Relaxed structures: amorphous Co55Fe35B10

A learned potential made each cell by melting and quenching, and DFT then relaxed it at 0 K.

A cell of the glass, with its volume free (B10Co54Fe34), relaxed in r2SCAN:
98
Lattice="10.191 0 0 0 10.191 0 0 0 10.191" pbc="T T T"
Co 5.275 3.097 0.043
Fe 0.488 8.386 0.023
Fe 0.8 1.042 0.057
Co 8.209 7.914 0.411
Co 3.111 1.982 0.595
Co 9.448 3.317 0.684
Co 5.697 5.236 0.68
B 9.085 1.317 0.795
Fe 1.711 3.982 0.897
Co 0.079 6.04 0.941
Fe 5.77 7.666 1.077
Co 3.075 7.811 1.226
Fe 4.34 9.8 1.285
Fe 7.153 10.016 1.355
Co 1.981 9.986 1.551
Fe 7.897 5.812 1.661
Co 5.641 1.511 1.753
Fe 6.905 3.537 1.792
Fe 3.686 5.623 1.809
Fe 9.616 9.797 1.904
B 9.435 7.657 1.958
Co 4.299 3.453 2.228
Fe 0.785 1.799 2.362
Co 10.068 4.146 2.644
Co 1.102 7.982 2.589
Fe 8.418 1.925 2.679
Co 1.598 5.716 2.813
Fe 7.493 7.995 2.82
Co 3.492 1.316 2.908
B 2.965 7.152 3.204
Co 9.564 6.285 3.437
Fe 5.162 7.153 3.409
B 1.033 9.847 3.394
Fe 2.16 3.535 3.53
Co 5.717 4.848 3.473
Fe 5.443 9.613 3.482
Fe 3.022 9.172 3.617
Co 7.633 0.005 3.785
Co 8.111 3.945 3.865
Fe 6.075 2.048 3.971
Co 9.475 8.552 4.036
Co 9.765 0.7 4.259
Co 3.414 5.567 4.482
Fe 7.504 6.053 4.504
Co 1.883 1.174 4.641
Co 10.148 2.908 4.581
Co 4.178 3.235 4.671
Fe 1.731 7.364 5.03
Co 4.172 0.697 5.139
Co 0.588 5.172 5.121
Fe 6.99 8.134 5.277
Co 7.997 1.969 5.496
Co 4.312 8.154 5.57
Fe 6.556 3.999 5.661
B 2.824 9.507 5.715
Co 6.277 0.05 5.778
Co 0.817 9.387 5.786
Fe 5.44 6.097 5.917
Co 9.303 7.15 5.852
Co 1.849 3.218 6.083
Co 8.666 9.772 6.073
B 3.582 2.247 6.315
B 3.264 6.465 6.274
Co 0.014 1.493 6.542
Co 5.546 2.154 6.615
Fe 9.68 3.809 6.827
Co 3.893 4.357 6.758
Co 2.334 0.822 7.009
Fe 7.689 5.817 7.115
B 9.932 5.786 7.25
Co 1.803 5.42 7.279
Co 5.949 8.194 7.381
Fe 2.663 8.363 7.498
Co 4.525 10.111 7.462
Co 7.625 3.102 7.622
Co 0.515 7.566 7.738
Fe 7.32 0.65 7.833
Fe 8.35 8.325 7.922
Co 4.138 6.448 8.026
Co 5.69 4.458 8.194
Fe 0.405 9.955 8.155
Fe 3.882 2.385 8.384
B 6.019 2.315 8.549
Fe 1.555 2.602 8.497
Fe 9.387 2.147 8.799
Co 0.386 4.597 9.073
Co 9.064 6.369 9.084
Co 6.46 6.646 9.092
Co 2.742 0.051 9.311
Co 4.265 8.406 9.363
Co 6.502 9.181 9.435
Co 3.46 4.54 9.528
Co 5.138 0.766 9.61
Fe 7.785 4.408 9.599
Fe 2.078 6.491 9.641
Co 8.799 10.035 9.652
Co 7.357 1.912 10.119
B 4.269 6.496 10.109

A cell of the glass, with its volume free (B10Co56Fe36), relaxed in r2SCAN:
102
Lattice="10.3329 0 0 0 10.3329 0 0 0 10.3329" pbc="T T T"
Co 8.981 3.09 0.092
Co 4.266 7.191 0.22
Fe 1.983 8.314 0.519
Fe 9.596 0.912 0.674
Fe 5.16 1.677 0.653
Co 6.669 3.592 0.68
Co 6.925 7.735 0.817
Co 4.277 4.44 0.944
Fe 8.35 5.419 1.025
Co 0.34 6.667 1.068
B 10.138 4.37 1.195
Co 3.071 0.159 1.432
B 1.306 1.133 1.436
Fe 1.888 4.668 1.485
Fe 7.382 1.524 1.637
B 3.753 8.579 1.56
Co 8.158 9.636 1.787
Fe 5.544 9.673 1.912
Fe 3.155 2.598 2.03
Fe 0.492 9.455 2.115
Co 0.435 2.762 2.219
Co 2.638 6.745 2.204
Co 8.867 7.339 2.289
Co 8.517 3.394 2.432
Co 6.441 5.328 2.445
Fe 5.034 7.143 2.446
Fe 5.75 3.008 2.872
Co 10.281 5.166 3.091
Co 4.477 0.98 3.293
Fe 9.46 1.024 3.254
Co 6.966 8.153 3.285
Fe 2.734 9.025 3.291
Fe 4.076 4.861 3.452
Fe 1.792 1.121 3.56
Co 0.517 7.468 3.556
Co 6.815 0.368 3.74
Co 1.886 3.644 3.823
Co 8.982 9.205 3.953
Fe 8.099 4.93 4.083
Co 4.976 9.093 4.347
Co 3.831 7.112 4.427
Co 10.017 3.022 4.5
Co 7.712 2.39 4.605
B 3.344 0.122 4.665
B 5.731 2.02 4.743
Fe 1.864 5.676 4.758
B 1.994 7.763 4.841
Co 0.812 9.615 4.827
Co 3.746 2.685 4.876
Fe 6.302 6.653 4.872
Co 5.95 4.244 5.021
B 8.394 0.495 5.103
Fe 8.885 7.19 5.072
Fe 10.075 4.992 5.625
B 4.601 5.782 5.639
Co 6.94 9.156 5.554
Co 4.819 0.635 5.964
Co 2.142 0.962 5.999
Co 2.99 8.994 6.034
B 7.843 5.602 6.071
Co 9.94 1.41 6.192
Fe 1.596 3.295 6.21
Co 0.627 7.461 6.281
Co 9.161 9.408 6.365
Fe 8.067 3.575 6.572
Co 2.955 6.658 6.571
Co 5.039 7.651 6.61
Co 3.791 4.355 6.698
Co 5.816 2.726 6.785
Co 7.448 0.96 6.894
Co 7.482 7.407 7.036
Fe 6.116 5.333 7.316
Co 3.554 2.248 7.463
Fe 0.845 9.514 7.549
Fe 1.369 5.409 7.567
Co 9.317 5.872 7.565
Co 5.825 9.523 7.641
B 9.437 7.894 7.7
Fe 3.239 10.307 7.975
Fe 1.324 1.659 8.079
Fe 9.974 3.385 8.064
Co 8.085 9.239 8.438
Co 4.153 5.868 8.527
Co 2.969 8.046 8.528
Co 9.37 0.887 8.598
Co 5.266 1.137 8.576
Co 2.553 3.914 8.929
Co 7.83 4.559 8.915
Co 0.624 7.396 8.917
Fe 5.98 7.651 8.912
Co 5.14 3.546 9.024
Fe 7.315 2.179 9.065
Co 8.44 6.877 9.483
Co 0.075 5.07 9.664
Co 3.165 1.744 9.831
Fe 1.361 0.03 9.884
Co 2.32 6.055 9.974
Fe 4.373 9.555 10.003
Fe 6.096 5.633 10.112
Fe 6.91 10.214 10.092
Fe 0.974 2.711 10.255
Fe 9.547 8.836 10.274

A cell of the glass, with its volume free (B10Co54Fe34), relaxed in r2SCAN:
98
Lattice="10.1896 0 0 0 10.1896 0 0 0 10.1896" pbc="T T T"
Co 4.301 7.763 0.002
Co 6.485 6.272 0.152
Co 9.828 2.179 0.289
Fe 5.585 3.693 0.406
Co 8.68 8.279 0.492
Co 9.277 6.046 0.646
Fe 0.963 10.025 0.559
Co 2.757 6.032 0.736
Co 3.781 1.804 0.911
Fe 7.615 2.264 1.063
B 9.058 3.846 1.339
Co 0.957 4.099 1.316
B 0.246 8.318 1.51
Co 2.437 8.355 1.526
Co 4.628 9.679 1.507
Co 7.076 10.018 1.506
Co 1.565 1.878 1.684
B 2.716 0.191 1.804
Co 4.81 5.838 1.771
Fe 7.409 5.098 1.892
Fe 9.363 0.082 2.09
Fe 3.217 3.91 2.097
Fe 0.97 6.464 2.052
Fe 6.544 7.709 2.09
Co 5.699 1.708 2.267
B 4.389 7.767 2.314
Co 9.608 2.411 2.749
Fe 8.925 7.446 2.884
Co 5.602 3.956 2.962
Co 9.666 4.891 2.957
Co 3.522 1.469 3.306
B 7.697 9.151 3.253
B 1.647 4.998 3.391
Fe 2.965 6.566 3.472
Fe 7.595 1.02 3.627
Fe 0.904 8.51 3.568
Fe 3.266 9.119 3.614
Co 5.629 9.534 3.638
Fe 1.288 0.719 3.668
Fe 7.658 3.322 3.789
Co 1.359 3.151 3.865
Fe 5.398 6.423 4.01
Co 7.697 5.654 4.274
Fe 3.696 4.176 4.389
Co 9.245 9.704 4.443
Co 5.383 1.986 4.596
Fe 0.337 6.385 4.612
Co 7.408 7.916 4.822
Co 9.683 1.753 5.12
Fe 9.485 4.148 5.17
Co 5.982 4.191 5.459
Co 2.394 7.789 5.485
Fe 3.945 0.06 5.586
Co 2.684 2.159 5.596
Co 1.893 4.987 5.688
Fe 6.6 10.101 5.702
Co 5.032 8.2 5.808
B 0.978 3.196 5.947
Fe 1.368 9.98 5.873
Fe 7.517 2.212 6.072
Co 9.993 8.258 6.06
Co 4.066 6.069 6.152
Co 6.458 6.291 6.35
Fe 8.845 6.322 6.485
Co 5.242 1.661 6.824
Fe 4.146 3.749 6.847
Co 9.054 0.107 6.873
Co 7.691 4.347 7.134
Co 7.285 8.443 7.222
Co 0.71 1.742 7.256
Fe 1.108 6.633 7.296
Co 10.103 4.382 7.402
Co 2.911 0.87 7.58
Fe 2.945 8.37 7.733
Co 2.122 3.542 7.786
Co 4.955 9.624 7.898
Co 7.06 0.509 8.007
Fe 5.256 7.21 8.144
Co 8.844 2.235 8.156
Co 5.651 4.871 8.323
Fe 0.912 9.778 8.318
Co 3.13 5.967 8.387
Co 9.342 8.184 8.432
Co 6.579 2.753 8.526
B 9.666 6.081 8.638
Co 7.701 6.483 8.553
Co 4.253 2.206 8.864
B 0.375 3.158 8.912
Co 1.028 5.101 9.423
Co 1.831 1.83 9.498
Fe 8.415 4.247 9.518
Fe 8.698 0.259 9.634
Fe 1.161 7.547 9.721
Fe 6.532 8.804 9.688
Co 3.234 9.959 9.736
Fe 3.227 3.99 9.837
B 4.572 5.712 9.88
Co 5.842 0.944 10.039

A cell of the glass, with its volume free (B10Co56Fe36), relaxed in r2SCAN:
102
Lattice="10.3272 0 0 0 10.3272 0 0 0 10.3272" pbc="T T T"
Fe 3.288 10.199 0.05
Co 9.941 7.914 0.158
Fe 7.005 3.442 0.348
Co 0.997 3.906 0.536
Co 9.732 0.269 0.597
Co 7.604 7.198 0.68
Fe 3.047 5.85 0.814
Co 5.278 6.55 0.864
Co 5.659 9.07 0.949
Co 5.107 1.437 0.991
Fe 2.797 2.32 0.981
Fe 7.385 0.993 1.058
B 0.531 1.944 1.14
Co 1.904 8.076 1.179
Co 0.585 5.973 1.455
Co 1.563 0.259 1.643
B 0.238 9.065 1.68
Co 4.704 3.804 1.753
Fe 9.159 4.102 2.004
Fe 8.351 9.076 2.019
Co 6.795 5.055 2.191
Co 9.162 1.89 2.459
Co 2.549 4.293 2.491
Co 4.082 8.223 2.495
Fe 3.665 0.311 2.563
Co 6.512 7.549 2.641
Co 8.667 6.334 2.73
Co 6.872 2.605 2.755
B 5.059 1.921 2.913
Co 1.134 2.441 2.951
Co 2.295 6.596 3.088
Fe 6.02 10.072 3.057
Co 4.633 6.005 3.228
Co 0.104 7.647 3.158
Co 10.121 10.198 3.266
Co 2.027 8.885 3.622
Fe 0.525 5.061 3.744
Fe 7.916 0.718 4.046
Fe 3.417 2.406 3.962
B 10.015 3.236 4.029
Co 5.306 3.958 4.083
Co 8.238 4.077 4.252
Fe 8.116 8.469 4.268
Co 1.806 0.609 4.521
Fe 6.853 5.917 4.622
Co 2.92 4.879 4.707
Co 5.678 7.899 4.672
Fe 4.168 9.762 4.808
Co 5.596 1.685 4.905
Co 9.917 1.518 5.021
Co 3.482 7.383 4.983
Fe 0.052 8.941 5.248
Fe 1.565 2.945 5.332
Fe 9.311 6.38 5.265
Co 1.303 6.715 5.409
Co 6.441 9.93 5.62
Fe 7.894 2.212 6.093
Co 6.333 3.86 6.13
Co 10.014 4.074 6.089
Co 4.653 5.646 6.12
B 8.081 4.779 6.222
Fe 3.313 1.063 6.332
Fe 2.32 9.052 6.311
Fe 4.063 3.274 6.369
Co 7.725 7.765 6.433
Fe 8.732 10.2 6.427
Fe 0.822 0.441 6.895
Co 5.107 7.889 6.875
Fe 2.351 4.89 7.053
B 0.64 5.929 7.232
Fe 5.877 1.507 7.286
Co 6.631 5.935 7.32
Co 0.122 7.915 7.438
Co 9.755 2.1 7.642
Co 1.936 2.556 7.627
Co 2.721 7.179 7.553
Co 9.073 5.716 7.723
Co 6.973 9.513 7.804
Co 4.098 9.55 7.995
B 2.457 0.394 8.185
Fe 7.846 3.657 8.176
Co 5.382 3.863 8.391
Co 0.362 4.101 8.559
Co 9.611 9.957 8.616
Co 4.359 6.003 8.696
Fe 8.387 7.583 8.71
Co 7.847 1.326 8.825
Fe 3.897 1.733 8.844
Fe 5.911 7.847 9.132
Fe 1.481 9.033 9.074
Co 1.334 6.282 9.311
Co 5.688 0.091 9.435
B 5.99 2.091 9.396
Fe 2.916 4.012 9.358
Fe 1.129 1.398 9.499
Co 6.835 5.554 9.559
Co 3.618 7.922 9.864
Fe 7.793 9.412 10.033
Fe 9.323 2.646 10.144
B 4.743 3.073 10.201
Fe 9.124 5.338 10.184
B 4.979 4.774 10.262
